Relaxed point defects in V6C5 (P3112)

Each is one defect in a periodic cell, named by the atoms that it adds and removes. Nearby atoms may have rearranged, and its site needn't be the most stable one. Unless it was free, the lattice is the bulk crystal's, which may come from another functional.

Fe in place of one V atom (C45FeV53, net moment 3 μB), relaxed in r2SCAN:
99
Lattice="-7.6242 -4.4018 0 7.6242 -4.4018 0 0 0 14.3" pbc="T T T"
C 1.677 -7.833 -0.001
C -0.845 -6.352 0.008
C 4.238 -6.353 0.001
C -3.366 -4.873 0
C 1.718 -4.873 0.001
C 6.802 -4.874 -0.001
C -0.864 -3.428 -0.001
C 4.219 -3.43 0.001
C 1.698 -1.953 0.001
V -1.633 -4.989 1.088
V 3.455 -4.997 1.089
V 0.91 -0.593 1.085
V -4.169 -6.223 1.173
V 0.919 -6.217 1.182
V -4.378 -3.422 1.169
V 0.708 -3.413 1.158
V 5.782 -3.413 1.173
V -1.619 -1.827 1.18
C -2.534 -6.347 2.383
C 2.538 -6.342 2.386
C -5.084 -4.876 2.381
C 0.001 -4.887 2.382
C 5.085 -4.875 2.386
C 0 -1.94 2.381
Fe -0.914 -6.245 3.59
V 4.161 -6.233 3.589
V -5.784 -3.427 3.609
V -0.715 -3.434 3.595
V 4.379 -3.421 3.603
V 1.62 -1.829 3.584
V -3.44 -4.994 3.68
V 1.623 -5.004 3.682
V -0.916 -0.603 3.685
C -4.229 -6.357 4.764
C 0.85 -6.366 4.765
C -1.728 -4.869 4.774
C 3.362 -4.88 4.768
C -4.215 -3.434 4.771
C 0.859 -3.441 4.763
C 5.951 -3.446 4.764
C -1.701 -1.954 4.769
C 0.824 -0.477 4.765
V 0.067 -7.714 5.856
V -2.462 -6.486 5.917
V 2.62 -6.479 5.941
V -5.229 -4.892 5.945
V -0.162 -4.894 5.928
V -2.488 -3.302 5.862
V 2.606 -3.313 5.851
V 0.073 -2.083 5.93
V 4.93 -4.901 5.953
C -0.857 -6.367 7.145
C -0.862 -3.435 7.149
C 4.22 -3.433 7.149
C 1.683 -1.966 7.147
C -5.943 -3.434 7.152
C -3.399 -1.964 7.156
V -1.763 -7.706 8.365
V 0.776 -6.488 8.356
V -6.651 -4.896 8.442
V -1.566 -4.895 8.444
V 3.514 -4.895 8.447
V -4.305 -3.306 8.369
V 0.779 -3.305 8.364
V -1.764 -2.084 8.357
V 3.318 -2.084 8.351
C 0 -7.854 9.533
C -2.542 -6.34 9.531
C 2.541 -6.341 9.534
C -5.084 -4.895 9.533
C 0 -4.896 9.531
C 5.082 -4.895 9.534
C -2.541 -3.453 9.534
C 2.543 -3.452 9.532
C 0.001 -1.939 9.532
V -3.516 -4.895 10.621
V 1.566 -4.893 10.621
V 6.649 -4.893 10.621
V 1.762 -7.705 10.699
V -0.776 -6.486 10.712
V -0.778 -3.303 10.699
V 4.304 -3.302 10.698
V -3.316 -2.084 10.714
V 1.766 -2.084 10.711
C -1.679 -7.833 11.917
C 0.858 -6.364 11.918
C -4.222 -3.432 11.917
C 0.862 -3.432 11.916
C -1.682 -1.962 11.917
C 3.401 -1.963 11.916
V -2.611 -6.475 13.134
V 2.469 -6.476 13.135
V -4.935 -4.888 13.12
V 0.145 -4.887 13.121
V 5.23 -4.886 13.124
V -0.071 -2.075 13.132
V -0.062 -7.71 13.217
V -2.603 -3.31 13.214
V 2.481 -3.311 13.212

Fe in place of one C atom (C44FeV54, net moment 1 μB), relaxed in r2SCAN:
99
Lattice="-7.6242 -4.4018 0 7.6242 -4.4018 0 0 0 14.3" pbc="T T T"
V -4.19 -6.298 1.091
V -1.641 -5.024 1.065
V 3.438 -5.001 1.066
V 5.804 -3.458 1.126
V 0.9 -0.611 1.071
V 0.91 -6.24 1.174
V -4.379 -3.443 1.173
V 0.688 -3.436 1.17
V -1.632 -1.843 1.172
C -2.505 -6.45 2.291
C -5.136 -4.917 2.331
C 2.526 -6.346 2.38
C -0.028 -4.875 2.384
C 5.087 -4.867 2.353
C -0.028 -1.95 2.379
V -3.478 -5.205 3.366
V 4.152 -6.159 3.525
V -0.943 -6.21 3.599
V -5.87 -3.423 3.566
V -0.776 -3.414 3.617
V 4.366 -3.449 3.587
V 1.584 -1.837 3.588
V 1.612 -5.001 3.675
V -0.93 -0.593 3.68
C 3.343 -1.964 4.715
C -1.697 -7.813 4.772
C 0.831 -6.349 4.767
C 3.346 -4.866 4.765
C -1.854 -4.799 4.767
Fe -3.722 -3.72 4.767
C 0.835 -3.427 4.761
C -1.711 -1.913 4.818
C 0.805 -0.465 4.768
V 0.054 -7.7 5.858
V -2.514 -6.424 5.917
V -0.177 -4.882 5.934
V 4.924 -4.856 5.945
V 2.59 -3.3 5.853
V 0.087 -2.057 5.946
V 2.57 -6.411 5.967
V -5.297 -4.918 6.008
V -2.314 -3.189 6.167
C -0.875 -6.342 7.149
C 1.676 -7.818 7.153
C 4.232 -6.299 7.202
C -0.749 -3.41 7.242
C 4.216 -3.402 7.154
C 1.676 -1.972 7.18
V -1.763 -7.682 8.363
V 0.776 -6.472 8.359
V -4.29 -3.289 8.36
V 0.814 -3.298 8.407
V 3.321 -2.066 8.361
V -1.723 -2.026 8.443
V -6.657 -4.879 8.468
V -1.552 -4.871 8.468
V 3.52 -4.876 8.462
C 0.004 -7.841 9.536
C -2.535 -6.325 9.537
C 2.55 -6.332 9.539
C -5.078 -4.88 9.54
C 0.013 -4.893 9.552
C 5.087 -4.874 9.554
C -2.53 -3.433 9.561
C 2.561 -3.437 9.56
C 0.023 -1.929 9.569
V -3.509 -4.884 10.623
V 1.578 -4.889 10.63
V 6.66 -4.884 10.633
V 1.769 -7.698 10.698
V -0.769 -6.481 10.717
V -0.771 -3.303 10.722
V 4.312 -3.295 10.699
V -3.317 -2.075 10.728
V 1.769 -2.073 10.725
C -4.219 -6.364 11.913
C 0.863 -6.367 11.917
C -4.223 -3.431 11.917
C 0.867 -3.436 11.92
C 5.95 -3.434 11.914
C -1.681 -1.968 11.92
V -2.608 -6.484 13.111
V 2.468 -6.487 13.136
V -4.945 -4.894 13.106
V 0.145 -4.897 13.116
V 5.221 -4.898 13.108
V -0.073 -2.087 13.134
V -0.059 -7.726 13.203
V -2.608 -3.323 13.21
V 2.477 -3.326 13.2
C -0.839 -6.369 14.282
C -3.374 -4.896 14.272
C 1.71 -4.886 14.297
C 4.223 -3.457 14.265
C -5.948 -3.444 14.294
C -0.873 -3.446 14.296
C -3.396 -1.966 14.294
C 1.682 -1.969 14.279
C -0.826 -0.5 14.274
